Relaxed crystal structures

Mn3Cr2S8 (Imm2), relaxed in r2SCAN+rVV10:
{"group": "Imm2", "cell": {"a": 7.033, "b": 6.954, "c": 9.869}, "sites": [["Mn", "2a", 0, 0, 0], ["Cr", "4c", 0.2424, 0, 0.6196], ["Mn", "4d", 0, 0.2439, 0.3772], ["S", "4c", 0.2722, 0, 0.8632], ["S", "4d", 0, 0.2717, 0.1348], ["S", "4c", 0.2257, 0, 0.3794], ["S", "4d", 0, 0.2363, 0.611]]}

CdMn2S4 (I41/amd), relaxed in r2SCAN+rVV10:
{"group": "I4_1/amd", "origin": 2, "cell": {"a": 6.931, "c": 11.597}, "sites": [["Cd", "4a", 0, 0.75, 0.125], ["Mn", "8d", 0, 0, 0.5], ["S", "16h", 0, 0.4788, 0.2676]]}

MnCr2TiS6 (P-31m), relaxed in r2SCAN+rVV10:
{"group": "P-31m", "cell": {"a": 5.88, "c": 5.964}, "sites": [["Ti", "1a", 0, 0, 0], ["Cr", "2c", "1/3", "2/3", 0], ["Mn", "1b", 0, 0, 0.5], ["S", "6k", 0.3378, 0, 0.2349]]}

MnSeS (F-43m), relaxed in r2SCAN+rVV10:
{"group": "F-43m", "cell": {"a": 9.785}, "sites": [["Mn", "16e", 0.6186, 0.6186, 0.6186], ["S", "16e", 0.3799, 0.3799, 0.3799], ["Se", "16e", 0.8718, 0.8718, 0.8718]]}

MgMnS3 (Fddd), relaxed in r2SCAN+rVV10:
{"group": "Fddd", "origin": 2, "cell": {"a": 7.007, "b": 9.779, "c": 21.68}, "sites": [["Mn", "16g", 0.125, 0.125, 0.7066], ["Mg", "16g", 0.125, 0.125, 0.0496], ["S", "16e", 0.8459, 0.125, 0.125], ["S", "32h", 0.6334, 0.3635, 0.0306]]}
